Relaxed structures from a DFT study of O on an outer site of N in free-standing monolayer WSi2N4

They can include metastable forms and reference structures, such as a clean host or a free molecule. Learned potentials proposed many of the starting structures, and made any amorphous part.

A slab (N143OSi72W36, net moment 1 μB), relaxed in HSE06:
252
Lattice="17.3367 0 0 -8.6683 15.014 0 0 0 23" pbc="T T F"
N 1.445 0.834 8.024
N 4.336 0.834 8.027
N 7.225 0.834 8.034
N 10.113 0.835 8.036
N 13.001 0.835 8.034
N 15.89 0.834 8.027
N -0.001 3.339 8.027
N 2.89 3.339 8.027
N 5.78 3.337 8.034
N 8.669 3.337 8.038
N 11.557 3.337 8.037
N 14.446 3.337 8.034
N -1.445 5.84 8.034
N 1.445 5.841 8.03
N 4.335 5.84 8.034
N 7.224 5.839 8.038
N 10.113 5.839 8.039
N 13.002 5.839 8.038
N -2.89 8.341 8.036
N 0 8.342 8.034
N 2.89 8.342 8.034
N 5.779 8.341 8.036
N 8.669 8.341 8.038
N 11.558 8.341 8.038
N -4.334 10.842 8.035
N -1.444 10.843 8.034
N 1.445 10.843 8.033
N 4.334 10.843 8.033
N 7.223 10.842 8.035
N 10.113 10.842 8.034
N -5.778 13.344 8.027
N -2.887 13.344 8.03
N 0.001 13.346 8.033
N 2.889 13.346 8.033
N 5.777 13.344 8.03
N 8.667 13.344 8.027
Si -0.002 1.669 8.514
Si 2.891 1.669 8.514
Si 5.781 1.669 8.525
Si 8.669 1.669 8.531
Si 11.557 1.669 8.531
Si 14.445 1.669 8.525
Si -1.446 4.172 8.525
Si 1.445 4.173 8.518
Si 4.335 4.172 8.525
Si 7.225 4.171 8.531
Si 10.113 4.171 8.533
Si 13.001 4.171 8.531
Si -2.89 6.673 8.531
Si 0 6.675 8.527
Si 2.89 6.675 8.527
Si 5.78 6.673 8.531
Si 8.669 6.673 8.533
Si 11.557 6.673 8.533
Si -4.334 9.174 8.531
Si -1.445 9.175 8.529
Si 1.445 9.176 8.528
Si 4.334 9.175 8.529
Si 7.224 9.174 8.531
Si 10.113 9.174 8.532
Si -5.778 11.676 8.525
Si -2.888 11.677 8.527
Si 0 11.677 8.528
Si 2.889 11.677 8.528
Si 5.778 11.677 8.527
Si 8.668 11.676 8.525
Si -7.224 14.178 8.514
Si -4.332 14.179 8.518
Si -1.443 14.18 8.526
Si 1.445 14.18 8.529
Si 4.332 14.179 8.526
Si 7.221 14.179 8.518
N -0.002 1.672 10.249
N 2.891 1.67 10.249
N -7.223 14.175 10.249
N 5.78 1.668 10.26
N 8.669 1.671 10.264
N 11.556 1.669 10.264
N 14.447 1.668 10.26
N -1.448 4.17 10.26
N 1.446 4.173 10.252
N 4.336 4.172 10.261
N 7.222 4.171 10.265
N 10.114 4.169 10.266
N 13.003 4.172 10.265
N -2.889 6.671 10.264
N 0 6.675 10.261
N 2.888 6.674 10.26
N 5.781 6.671 10.265
N 8.669 6.674 10.267
N 11.556 6.673 10.267
N -4.334 9.176 10.265
N -1.447 9.175 10.262
N 1.446 9.174 10.261
N 4.335 9.177 10.262
N 7.223 9.175 10.265
N 10.114 9.174 10.266
N -5.782 11.676 10.26
N -2.888 11.675 10.261
N 0.001 11.679 10.261
N 2.888 11.677 10.261
N 5.779 11.675 10.26
N 8.67 11.678 10.26
N -4.33 14.18 10.253
N -1.445 14.18 10.26
N 1.446 14.179 10.262
N 4.334 14.182 10.26
N 7.218 14.178 10.253
W 5.78 -0.001 11.497
W 8.669 0 11.502
W 11.557 0 11.502
W 14.445 0 11.497
W -1.446 2.503 11.497
W 1.445 2.507 11.481
W 4.335 2.503 11.498
W 7.224 2.502 11.504
W 10.113 2.502 11.505
W 13.002 2.502 11.504
W -2.889 5.005 11.504
W 0 5.006 11.497
W 2.889 5.006 11.497
W 5.779 5.005 11.504
W 8.668 5.005 11.506
W 11.558 5.005 11.506
W -4.334 7.507 11.506
W -1.445 7.508 11.502
W 1.445 7.508 11.501
W 4.334 7.508 11.502
W 7.224 7.507 11.506
W 10.113 7.507 11.507
W -5.778 10.01 11.505
W -2.889 10.009 11.502
W 0 10.009 11.502
W 2.889 10.009 11.502
W 5.778 10.009 11.502
W 8.668 10.01 11.505
W -7.224 12.51 11.497
W -4.333 12.511 11.497
W -1.444 12.512 11.501
W 1.445 12.512 11.502
W 4.333 12.512 11.5
W 7.223 12.51 11.497
W -5.775 15.012 11.481
W 8.665 15.012 11.481
N 0.02 1.659 12.727
N 2.868 1.657 12.727
N 5.775 1.663 12.743
N 8.668 1.669 12.745
N 11.557 1.667 12.745
N 14.453 1.664 12.743
N -1.441 4.168 12.743
N 1.446 4.164 12.733
N 4.33 4.17 12.743
N 7.22 4.169 12.746
N 10.114 4.169 12.747
N 13.005 4.171 12.746
N -2.887 6.671 12.745
N 0.001 6.673 12.741
N 2.887 6.671 12.741
N 5.778 6.671 12.745
N 8.669 6.675 12.747
N 11.557 6.673 12.747
N -4.333 9.179 12.745
N -1.446 9.175 12.743
N 1.446 9.174 12.742
N 4.335 9.177 12.743
N 7.221 9.177 12.745
N 10.114 9.176 12.746
N -5.781 11.683 12.744
N -2.889 11.678 12.741
N 0 11.679 12.742
N 2.888 11.678 12.742
N 5.781 11.678 12.741
N 8.669 11.685 12.744
N -7.223 14.2 12.727
N -4.337 14.184 12.733
N -1.448 14.18 12.741
N 1.446 14.178 12.743
N 4.337 14.182 12.741
N 7.226 14.182 12.733
Si -0.059 1.702 14.416
Si 2.948 1.703 14.416
Si -7.224 14.112 14.416
Si 5.789 1.672 14.471
Si 8.67 1.669 14.476
Si 11.556 1.669 14.475
Si 14.437 1.672 14.471
Si -1.453 4.178 14.471
Si 1.445 4.181 14.456
Si 4.342 4.178 14.471
Si 7.227 4.172 14.476
Si 10.113 4.171 14.478
Si 12.999 4.172 14.476
Si -2.891 6.674 14.476
Si -0.001 6.676 14.47
Si 2.89 6.676 14.471
Si 5.78 6.675 14.476
Si 8.669 6.673 14.478
Si 11.557 6.673 14.478
Si -4.334 9.173 14.476
Si -1.444 9.176 14.474
Si 1.445 9.176 14.473
Si 4.334 9.176 14.474
Si 7.223 9.173 14.476
Si 10.113 9.172 14.477
Si -5.777 11.667 14.472
Si -2.887 11.676 14.471
Si 0.001 11.677 14.473
Si 2.888 11.677 14.472
Si 5.776 11.676 14.471
Si 8.666 11.667 14.472
Si -4.326 14.175 14.456
Si -1.442 14.179 14.471
Si 1.445 14.18 14.473
Si 4.331 14.179 14.47
Si 7.215 14.175 14.455
O 1.445 0.834 14.891
N 4.319 0.833 14.969
N 7.221 0.833 14.974
N 10.113 0.833 14.973
N 13.005 0.833 14.974
N 15.907 0.833 14.968
N 0.009 3.324 14.969
N 2.88 3.324 14.969
N 5.776 3.335 14.974
N 8.668 3.336 14.975
N 11.559 3.336 14.975
N 14.45 3.335 14.974
N -1.442 5.837 14.974
N 1.445 5.835 14.968
N 4.331 5.837 14.974
N 7.222 5.839 14.975
N 10.113 5.839 14.976
N 13.004 5.839 14.975
N -2.889 8.342 14.974
N 0 8.341 14.971
N 2.889 8.341 14.971
N 5.778 8.342 14.974
N 8.668 8.342 14.975
N 11.558 8.342 14.976
N -4.334 10.847 14.974
N -1.445 10.844 14.971
N 1.445 10.844 14.971
N 4.334 10.844 14.971
N 7.224 10.847 14.974
N 10.113 10.847 14.975
N -2.893 13.348 14.968
N -0.001 13.346 14.971
N 2.89 13.346 14.971
N 5.782 13.348 14.968
N -5.785 13.36 14.969
N 8.674 13.36 14.969

A slab (N143OSi72W36, charge -1, net moment 2 μB), relaxed in HSE06:
252
Lattice="17.3367 0 0 -8.6683 15.014 0 0 0 23" pbc="T T F"
N 1.443 0.835 7.99
N 4.335 0.834 7.994
N 7.222 0.834 7.998
N 10.111 0.834 7.996
N 13.001 0.834 7.994
N 15.89 0.835 7.993
N -0.001 3.338 7.992
N 2.889 3.339 7.99
N 5.778 3.336 7.999
N 8.666 3.336 7.997
N 11.555 3.337 7.993
N 14.446 3.337 7.993
N -1.446 5.84 7.995
N 1.445 5.84 7.995
N 4.334 5.839 7.999
N 7.222 5.839 7.999
N 10.111 5.84 7.996
N 13.001 5.841 7.994
N -2.89 8.343 7.996
N 0 8.342 7.997
N 2.89 8.341 7.998
N 5.779 8.341 8.001
N 8.668 8.342 8
N 11.557 8.343 7.997
N -4.334 10.845 7.999
N -1.445 10.844 7.998
N 1.445 10.843 7.998
N 4.334 10.843 7.998
N 7.224 10.843 7.999
N 10.113 10.845 7.999
N -5.778 13.345 7.994
N -2.887 13.345 7.995
N 0 13.345 7.998
N 2.889 13.346 7.997
N 5.778 13.345 7.995
N 8.666 13.345 7.991
Si -0.001 1.669 8.493
Si 2.889 1.669 8.489
Si 5.778 1.667 8.501
Si 8.667 1.668 8.499
Si 11.556 1.669 8.495
Si 14.445 1.669 8.494
Si -1.446 4.172 8.494
Si 1.444 4.172 8.493
Si 4.334 4.17 8.499
Si 7.222 4.17 8.501
Si 10.111 4.171 8.496
Si 13 4.172 8.493
Si -2.891 6.675 8.495
Si 0 6.674 8.497
Si 2.889 6.673 8.499
Si 5.778 6.673 8.502
Si 8.667 6.674 8.5
Si 11.556 6.675 8.496
Si -4.335 9.177 8.499
Si -1.445 9.176 8.499
Si 1.445 9.175 8.499
Si 4.334 9.175 8.501
Si 7.224 9.176 8.502
Si 10.113 9.177 8.501
Si -5.778 11.678 8.501
Si -2.889 11.678 8.501
Si 0 11.678 8.5
Si 2.889 11.677 8.499
Si 5.779 11.678 8.499
Si 8.668 11.678 8.499
Si -7.225 14.18 8.489
Si -4.332 14.179 8.495
Si -1.445 14.179 8.5
Si 1.444 14.18 8.499
Si 4.333 14.18 8.497
Si 7.223 14.18 8.493
N -0.003 1.669 10.223
N 2.89 1.676 10.216
N 5.777 1.667 10.231
N 8.667 1.667 10.228
N 11.557 1.67 10.224
N 14.444 1.671 10.224
N -1.447 4.172 10.224
N 1.442 4.171 10.223
N 4.335 4.166 10.229
N 7.221 4.171 10.23
N 10.108 4.172 10.225
N 13 4.171 10.223
N -2.892 6.675 10.225
N 0.001 6.671 10.226
N 2.89 6.673 10.229
N 5.776 6.672 10.232
N 8.666 6.673 10.229
N 11.556 6.677 10.225
N -4.334 9.176 10.228
N -1.443 9.177 10.228
N 1.444 9.175 10.228
N 4.336 9.173 10.23
N 7.225 9.178 10.232
N 10.11 9.178 10.23
N -5.777 11.68 10.231
N -2.891 11.678 10.23
N 0.001 11.676 10.229
N 2.891 11.679 10.228
N 5.779 11.678 10.229
N 8.671 11.678 10.229
N -7.231 14.177 10.217
N -4.325 14.174 10.224
N -1.444 14.181 10.23
N 1.443 14.18 10.228
N 4.335 14.179 10.226
N 7.224 14.183 10.223
W 2.891 -0.001 11.441
W -0.001 0 11.46
W 5.778 -0.001 11.473
W 8.669 0 11.469
W 11.558 0 11.467
W 14.447 0.001 11.465
W 1.444 2.503 11.459
W 4.333 2.499 11.469
W 7.222 2.502 11.471
W 10.112 2.504 11.465
W 12.999 2.505 11.462
W 15.887 2.505 11.465
W -0.002 5.005 11.464
W 2.888 5.001 11.468
W 5.776 5.003 11.472
W 8.666 5.006 11.468
W 11.554 5.007 11.463
W 14.443 5.007 11.463
W -4.336 7.508 11.465
W -1.445 7.507 11.467
W 1.445 7.506 11.468
W 4.333 7.506 11.47
W 7.222 7.508 11.472
W 10.111 7.509 11.468
W -5.779 10.011 11.472
W -2.889 10.009 11.469
W 0.001 10.009 11.469
W 2.89 10.009 11.469
W 5.779 10.011 11.47
W 8.668 10.013 11.472
W -7.222 12.515 11.469
W -4.334 12.513 11.473
W -1.444 12.512 11.47
W 1.446 12.511 11.469
W 4.335 12.512 11.468
W 7.226 12.515 11.468
N 2.874 1.65 12.693
N 0.006 1.664 12.711
N 5.777 1.667 12.718
N 8.673 1.668 12.707
N 11.558 1.672 12.704
N 14.439 1.671 12.703
N -1.45 4.176 12.703
N 1.439 4.164 12.703
N 4.329 4.16 12.711
N 7.224 4.173 12.71
N 10.11 4.172 12.705
N 12.999 4.171 12.702
N -2.893 6.673 12.704
N 0.001 6.668 12.707
N 2.889 6.671 12.708
N 5.774 6.671 12.713
N 8.668 6.672 12.709
N 11.557 6.675 12.705
N -4.333 9.17 12.707
N -1.443 9.175 12.709
N 1.444 9.173 12.708
N 4.335 9.174 12.71
N 7.224 9.181 12.713
N 10.111 9.176 12.71
N -5.777 11.68 12.719
N -2.89 11.676 12.709
N 0.003 11.675 12.709
N 2.892 11.679 12.708
N 5.78 11.681 12.708
N 8.674 11.686 12.711
N -7.216 14.205 12.693
N -4.346 14.186 12.711
N -1.442 14.182 12.709
N 1.445 14.18 12.708
N 4.337 14.18 12.707
N 7.228 14.188 12.703
Si 2.919 1.543 14.411
Si -0.106 1.729 14.414
Si 8.678 1.667 14.436
Si 11.552 1.669 14.433
Si 14.417 1.675 14.43
Si 1.452 4.146 14.431
Si 4.319 4.134 14.443
Si -1.465 4.193 14.43
Si 7.224 4.174 14.439
Si 10.109 4.173 14.435
Si 12.992 4.177 14.431
Si -2.893 6.678 14.434
Si 0.005 6.667 14.437
Si 2.891 6.661 14.438
Si 5.773 6.664 14.443
Si 8.665 6.675 14.439
Si 11.554 6.675 14.435
Si -4.328 9.168 14.436
Si -1.441 9.174 14.439
Si 1.45 9.171 14.438
Si 4.338 9.173 14.439
Si 7.228 9.184 14.443
Si 10.11 9.174 14.44
Si -2.887 11.682 14.441
Si 0.004 11.675 14.439
Si 2.895 11.675 14.438
Si 5.79 11.682 14.438
Si 8.692 11.709 14.443
Si -7.101 14.218 14.411
Si -1.447 14.176 14.441
Si 1.448 14.177 14.438
Si 4.342 14.179 14.437
Si 7.248 14.185 14.432
Si 5.81 1.673 14.455
Si -5.768 11.649 14.456
Si -4.367 14.199 14.452
N 7.249 0.83 14.942
N 10.118 0.832 14.939
N 12.991 0.834 14.939
N 15.858 0.844 14.939
N 2.873 3.256 14.918
N 5.786 3.341 14.945
N 8.67 3.337 14.937
N 11.553 3.338 14.935
N 14.436 3.343 14.933
N -0.025 3.361 14.938
N -1.45 5.849 14.939
N 1.448 5.819 14.936
N 4.327 5.815 14.939
N 7.223 5.84 14.942
N 10.111 5.84 14.937
N 12.999 5.842 14.935
N -2.885 8.338 14.939
N 0.005 8.335 14.938
N 2.893 8.333 14.938
N 5.782 8.34 14.941
N 8.667 8.341 14.942
N 11.558 8.34 14.937
N -4.318 10.824 14.942
N -1.44 10.842 14.939
N 1.451 10.84 14.939
N 4.343 10.844 14.938
N 10.113 10.836 14.945
N 7.24 10.861 14.94
N -2.896 13.35 14.929
N 0.004 13.342 14.939
N 2.897 13.344 14.938
N 5.798 13.353 14.936
N 8.73 13.401 14.919
N 4.401 0.844 15.006
O 1.269 0.934 15.01
N -5.754 13.284 15.006

A slab (N143OSi72W36, charge +1), relaxed in rev-vdW-DF2:
252
Lattice="17.4433 0 0 -8.7216 15.1063 0 0 0 23" pbc="T T F"
N 1.454 0.839 8.003
N 4.363 0.839 8.005
N 7.269 0.84 8.013
N 10.175 0.84 8.014
N 13.081 0.84 8.013
N 15.988 0.839 8.006
N -0.001 3.359 8.006
N 2.908 3.359 8.006
N 5.816 3.358 8.012
N 8.722 3.358 8.015
N 11.629 3.358 8.015
N 14.535 3.358 8.012
N -1.454 5.875 8.013
N 1.454 5.877 8.008
N 4.362 5.875 8.013
N 7.269 5.875 8.015
N 10.175 5.875 8.016
N 13.082 5.875 8.015
N -2.908 8.392 8.014
N 0 8.393 8.012
N 2.908 8.393 8.012
N 5.815 8.392 8.014
N 8.722 8.392 8.015
N 11.629 8.392 8.015
N -4.361 10.909 8.012
N -1.453 10.91 8.012
N 1.454 10.91 8.011
N 4.36 10.91 8.011
N 7.268 10.909 8.012
N 10.175 10.909 8.012
N -5.813 13.426 8.005
N -2.905 13.427 8.008
N 0.001 13.428 8.012
N 2.907 13.428 8.012
N 5.812 13.427 8.008
N 8.721 13.426 8.005
Si -0.001 1.679 8.488
Si 2.909 1.679 8.488
Si 5.816 1.679 8.499
Si 8.722 1.679 8.504
Si 11.628 1.679 8.504
Si 14.534 1.679 8.499
Si -1.455 4.197 8.499
Si 1.454 4.199 8.492
Si 4.362 4.197 8.499
Si 7.269 4.197 8.505
Si 10.175 4.197 8.506
Si 13.081 4.197 8.505
Si -2.908 6.714 8.504
Si 0 6.715 8.5
Si 2.908 6.715 8.5
Si 5.815 6.714 8.504
Si 8.722 6.714 8.506
Si 11.628 6.714 8.506
Si -4.361 9.231 8.504
Si -1.454 9.232 8.502
Si 1.454 9.232 8.502
Si 4.361 9.232 8.502
Si 7.268 9.231 8.504
Si 10.175 9.23 8.504
Si -5.814 11.748 8.498
Si -2.906 11.748 8.5
Si 0 11.749 8.502
Si 2.907 11.749 8.501
Si 5.813 11.748 8.5
Si 8.721 11.748 8.498
Si -7.268 14.265 8.488
Si -4.359 14.266 8.491
Si -1.452 14.267 8.5
Si 1.454 14.267 8.503
Si 4.359 14.267 8.5
Si 7.266 14.266 8.491
N -0.003 1.68 10.237
N 2.91 1.68 10.237
N 5.814 1.68 10.248
N 14.536 1.68 10.248
N -1.455 4.195 10.248
N 1.454 4.199 10.241
N 4.362 4.195 10.248
N -0.001 6.714 10.248
N 2.908 6.714 10.248
N -1.454 9.231 10.249
N 1.454 9.231 10.249
N 4.362 9.231 10.249
N -5.816 11.749 10.247
N -2.907 11.749 10.248
N 0 11.749 10.248
N 2.907 11.749 10.248
N 5.815 11.749 10.248
N 8.723 11.749 10.247
N -7.268 14.264 10.237
N -4.359 14.266 10.24
N -1.453 14.268 10.248
N 1.454 14.268 10.249
N 4.361 14.268 10.248
N 7.266 14.266 10.24
N 8.721 1.68 10.252
N 11.629 1.68 10.252
N 7.268 4.196 10.253
N 10.175 4.196 10.253
N 13.083 4.196 10.253
N -2.908 6.713 10.252
N 5.815 6.713 10.252
N 8.722 6.714 10.253
N 11.629 6.714 10.253
N -4.362 9.231 10.251
N 7.269 9.231 10.251
N 10.175 9.232 10.252
W 5.815 0 11.497
W 8.722 0 11.502
W 11.629 0 11.502
W 14.535 0 11.498
W -1.455 2.518 11.499
W 1.454 2.521 11.483
W 4.362 2.518 11.499
W 7.268 2.518 11.504
W 10.175 2.518 11.505
W 13.083 2.518 11.504
W -2.907 5.035 11.504
W 0 5.036 11.498
W 2.908 5.036 11.498
W 5.814 5.035 11.504
W 8.722 5.035 11.506
W 11.629 5.035 11.506
W -4.361 7.553 11.505
W -1.454 7.553 11.502
W 1.454 7.553 11.5
W 4.361 7.553 11.502
W 7.268 7.553 11.505
W 10.175 7.553 11.506
W -5.814 10.071 11.504
W -2.907 10.071 11.502
W 0 10.071 11.501
W 2.907 10.071 11.501
W 5.814 10.071 11.502
W 8.722 10.071 11.504
W -7.268 12.587 11.498
W -4.36 12.588 11.497
W -1.453 12.588 11.5
W 1.454 12.589 11.501
W 4.361 12.589 11.5
W 7.268 12.588 11.497
W -5.811 15.105 11.483
W 8.719 15.105 11.482
N 0.02 1.667 12.742
N 2.888 1.667 12.742
N 1.454 4.192 12.746
N -7.268 14.29 12.741
N -4.365 14.269 12.746
N 7.272 14.269 12.746
N 5.81 1.675 12.756
N 8.72 1.677 12.757
N 11.63 1.677 12.757
N 14.541 1.675 12.756
N -1.449 4.194 12.756
N 4.356 4.194 12.756
N 7.266 4.195 12.759
N 10.175 4.196 12.759
N 13.084 4.195 12.759
N -2.906 6.713 12.757
N 0.001 6.712 12.753
N 2.907 6.712 12.753
N 5.813 6.713 12.757
N 8.721 6.714 12.759
N 11.629 6.714 12.759
N -4.361 9.233 12.757
N -1.454 9.232 12.755
N 1.454 9.231 12.754
N 4.361 9.232 12.755
N 7.268 9.233 12.757
N 10.175 9.234 12.758
N 0 11.75 12.754
N 2.908 11.75 12.754
N -5.814 11.755 12.756
N -2.909 11.751 12.753
N 5.816 11.751 12.753
N 8.721 11.755 12.756
N -1.455 14.268 12.753
N 1.454 14.267 12.755
N 4.363 14.267 12.753
Si -0.061 1.713 14.444
Si 2.967 1.713 14.445
Si -7.268 14.197 14.445
Si 5.825 1.682 14.499
Si 8.724 1.679 14.502
Si 11.627 1.679 14.502
Si 14.525 1.682 14.499
Si -1.462 4.204 14.499
Si 1.453 4.206 14.483
Si 4.369 4.204 14.499
Si 7.272 4.198 14.503
Si 10.175 4.197 14.504
Si 13.079 4.198 14.503
Si -2.909 6.716 14.502
Si -0.001 6.717 14.497
Si 2.908 6.717 14.497
Si 5.816 6.715 14.502
Si 8.722 6.714 14.504
Si 11.628 6.714 14.504
Si -4.36 9.23 14.502
Si -1.453 9.232 14.499
Si 1.454 9.233 14.498
Si 4.36 9.232 14.499
Si 7.267 9.23 14.502
Si 10.175 9.228 14.502
Si -5.812 11.738 14.498
Si -2.905 11.747 14.497
Si 0.001 11.749 14.498
Si 2.906 11.749 14.498
Si 5.812 11.747 14.496
Si 8.719 11.738 14.498
Si -4.352 14.262 14.483
Si -1.45 14.266 14.497
Si 1.454 14.267 14.499
Si 4.358 14.266 14.497
Si 7.26 14.262 14.482
O 1.454 0.839 14.926
N 4.347 0.837 14.992
N 7.266 0.838 14.996
N 10.175 0.838 14.995
N 13.084 0.838 14.996
N 16.003 0.837 14.992
N 0.008 3.347 14.992
N 2.899 3.346 14.992
N 5.812 3.356 14.997
N 8.721 3.356 14.997
N 11.629 3.356 14.997
N 14.538 3.356 14.997
N -1.451 5.874 14.996
N 1.453 5.871 14.99
N 4.359 5.874 14.995
N 7.267 5.875 14.997
N 10.175 5.875 14.997
N 13.083 5.875 14.997
N -2.906 8.393 14.995
N 0.001 8.392 14.992
N 2.907 8.392 14.992
N 5.814 8.393 14.995
N 8.721 8.393 14.996
N 11.629 8.393 14.996
N -4.361 10.913 14.995
N -1.454 10.911 14.992
N 1.454 10.91 14.992
N 4.361 10.911 14.992
N 7.268 10.913 14.995
N 10.175 10.913 14.996
N -5.82 13.44 14.992
N -2.911 13.43 14.99
N -0.001 13.428 14.992
N 2.908 13.428 14.992
N 5.818 13.429 14.99
N 8.727 13.441 14.991

A slab (N143OSi72W36, net moment 1 μB), relaxed in rev-vdW-DF2:
252
Lattice="17.4433 0 0 -8.7216 15.1063 0 0 0 23" pbc="T T F"
N 1.452 0.84 7.961
N 4.361 0.839 7.965
N 7.267 0.839 7.969
N 10.174 0.839 7.966
N 13.081 0.839 7.965
N 15.989 0.84 7.964
N -0.001 3.358 7.964
N 2.907 3.359 7.961
N 5.814 3.356 7.969
N 8.72 3.357 7.967
N 11.627 3.357 7.964
N 14.535 3.358 7.963
N -1.454 5.876 7.965
N 1.453 5.876 7.966
N 4.361 5.875 7.969
N 7.267 5.874 7.969
N 10.173 5.876 7.966
N 13.081 5.876 7.964
N -2.908 8.394 7.966
N 0 8.393 7.967
N 2.908 8.392 7.968
N 5.815 8.392 7.97
N 8.721 8.393 7.969
N 11.628 8.394 7.967
N -4.361 10.911 7.969
N -1.453 10.91 7.968
N 1.454 10.91 7.968
N 4.361 10.91 7.968
N 7.268 10.91 7.969
N 10.176 10.911 7.969
N -5.814 13.428 7.965
N -2.905 13.427 7.965
N 0 13.427 7.968
N 2.907 13.428 7.967
N 5.813 13.427 7.966
N 8.72 13.427 7.962
Si -0.001 1.679 8.46
Si 2.907 1.68 8.456
Si 5.814 1.678 8.467
Si 8.72 1.678 8.465
Si 11.627 1.679 8.461
Si 14.535 1.679 8.46
Si -1.455 4.197 8.46
Si 1.453 4.197 8.46
Si 4.36 4.196 8.465
Si 7.267 4.196 8.466
Si 10.173 4.197 8.462
Si 13.08 4.197 8.459
Si -2.908 6.715 8.461
Si 0 6.715 8.463
Si 2.907 6.714 8.465
Si 5.814 6.714 8.468
Si 8.72 6.715 8.465
Si 11.627 6.715 8.462
Si -4.361 9.233 8.465
Si -1.454 9.232 8.465
Si 1.454 9.232 8.465
Si 4.361 9.231 8.467
Si 7.268 9.232 8.468
Si 10.175 9.233 8.466
Si -2.907 11.75 8.466
Si 0 11.749 8.466
Si 2.907 11.749 8.465
Si 5.815 11.749 8.465
Si 8.722 11.75 8.465
Si -5.814 11.75 8.467
Si -7.269 14.267 8.456
Si -4.359 14.266 8.461
Si -1.454 14.266 8.466
Si 1.453 14.267 8.465
Si 4.36 14.267 8.463
Si 7.267 14.267 8.46
N -0.003 1.68 10.205
N 2.907 1.684 10.198
N 5.814 1.678 10.211
N 8.72 1.679 10.208
N 11.627 1.679 10.205
N 14.535 1.681 10.205
N -1.456 4.196 10.205
N 1.452 4.195 10.204
N 4.361 4.193 10.209
N 7.265 4.196 10.21
N 10.172 4.198 10.205
N 13.079 4.198 10.203
N -2.908 6.715 10.205
N 0 6.713 10.207
N 2.907 6.712 10.209
N 5.813 6.713 10.212
N 8.719 6.716 10.209
N 11.626 6.716 10.205
N -4.362 9.233 10.208
N -1.453 9.231 10.208
N 1.455 9.231 10.209
N 4.362 9.231 10.21
N 7.268 9.233 10.212
N 10.174 9.234 10.21
N -2.907 11.749 10.21
N 0.001 11.749 10.209
N 2.909 11.749 10.209
N -5.814 11.75 10.211
N 5.816 11.75 10.209
N 8.724 11.751 10.209
N -7.273 14.264 10.198
N -4.353 14.262 10.204
N -1.454 14.267 10.21
N 1.454 14.267 10.208
N 4.361 14.267 10.207
N 7.268 14.269 10.204
W 2.909 -0.001 11.436
W 0 0 11.455
W 5.814 -0.001 11.465
W 8.722 0 11.461
W 11.629 0 11.46
W 14.536 0.002 11.458
W 1.453 2.518 11.455
W 4.359 2.515 11.462
W 7.267 2.517 11.464
W 10.174 2.519 11.458
W 13.079 2.52 11.456
W 15.986 2.52 11.459
W -0.002 5.035 11.458
W 2.906 5.032 11.461
W 5.812 5.034 11.465
W 8.719 5.036 11.461
W 11.626 5.037 11.457
W 14.533 5.037 11.456
W -4.363 7.554 11.458
W -1.454 7.553 11.46
W 1.454 7.551 11.461
W 4.36 7.552 11.463
W 7.266 7.554 11.465
W 10.173 7.555 11.461
W -5.814 10.072 11.464
W -2.907 10.07 11.461
W 0.001 10.07 11.461
W 2.908 10.07 11.462
W 5.815 10.072 11.463
W 8.722 10.074 11.465
W -7.267 12.592 11.462
W -4.36 12.589 11.465
W -1.453 12.588 11.462
W 1.455 12.588 11.462
W 4.362 12.589 11.461
W 7.27 12.591 11.461
N 0.005 1.675 12.72
N 2.89 1.658 12.702
N 5.815 1.677 12.724
N 8.725 1.68 12.712
N 11.628 1.681 12.71
N 14.529 1.682 12.71
N -1.46 4.2 12.71
N 1.45 4.19 12.71
N 4.355 4.188 12.717
N 7.268 4.197 12.715
N 10.174 4.198 12.711
N 13.079 4.198 12.709
N -2.91 6.714 12.71
N 0 6.711 12.713
N 2.906 6.71 12.714
N 5.812 6.712 12.718
N 8.72 6.715 12.715
N 11.627 6.714 12.711
N -4.36 9.228 12.712
N -1.453 9.23 12.714
N 1.455 9.23 12.714
N 4.361 9.231 12.715
N 7.268 9.235 12.718
N 10.175 9.232 12.715
N -5.813 11.75 12.724
N -2.906 11.747 12.715
N 0.002 11.748 12.714
N 2.91 11.749 12.714
N 5.817 11.752 12.714
N 8.726 11.758 12.717
N -7.258 14.292 12.702
N -4.373 14.274 12.716
N -1.451 14.267 12.715
N 1.456 14.267 12.714
N 4.364 14.269 12.713
N 7.272 14.273 12.71
Si 2.941 1.568 14.433
Si -0.106 1.74 14.439
Si -7.157 14.293 14.433
Si 5.846 1.683 14.475
Si 8.732 1.677 14.455
Si 11.623 1.68 14.454
Si 14.506 1.685 14.451
Si -1.474 4.219 14.451
Si 1.46 4.176 14.453
Si 4.348 4.164 14.463
Si 7.268 4.199 14.459
Si 10.172 4.199 14.455
Si 13.072 4.202 14.452
Si -2.911 6.719 14.454
Si 0.004 6.709 14.457
Si 2.909 6.704 14.458
Si 5.81 6.706 14.463
Si 8.719 6.716 14.459
Si 11.625 6.716 14.455
Si -4.355 9.224 14.455
Si -1.45 9.23 14.458
Si 1.458 9.228 14.458
Si 4.364 9.23 14.459
Si 7.272 9.239 14.463
Si 10.173 9.23 14.459
Si -5.803 11.72 14.475
Si 0.005 11.747 14.459
Si 2.913 11.747 14.458
Si -2.904 11.752 14.46
Si 5.824 11.753 14.458
Si 8.743 11.777 14.463
Si -4.388 14.283 14.47
Si -1.454 14.263 14.46
Si 1.457 14.264 14.458
Si 4.368 14.266 14.457
Si 7.289 14.272 14.453
N 2.892 3.284 14.937
N 14.525 3.363 14.95
N -2.911 13.43 14.945
N 8.777 13.477 14.937
N 4.424 0.846 15.018
N 7.293 0.835 14.957
N 10.18 0.837 14.955
N 13.071 0.839 14.955
N 15.954 0.847 14.956
O 1.284 0.937 15.039
N -0.024 3.384 14.956
N 5.821 3.361 14.96
N 8.723 3.357 14.953
N 11.625 3.359 14.951
N -1.459 5.885 14.955
N 1.457 5.858 14.952
N 4.355 5.854 14.955
N 7.268 5.875 14.958
N 10.173 5.876 14.953
N 13.079 5.878 14.951
N -2.903 8.389 14.955
N 0.005 8.387 14.954
N 2.911 8.385 14.954
N 5.817 8.391 14.957
N 8.721 8.392 14.958
N 11.629 8.391 14.953
N -4.344 10.891 14.957
N -1.448 10.908 14.955
N 1.46 10.906 14.954
N 4.369 10.91 14.954
N 7.283 10.926 14.955
N 10.175 10.903 14.96
N -5.789 13.37 15.018
N 0.005 13.424 14.955
N 2.914 13.426 14.954
N 5.831 13.434 14.952
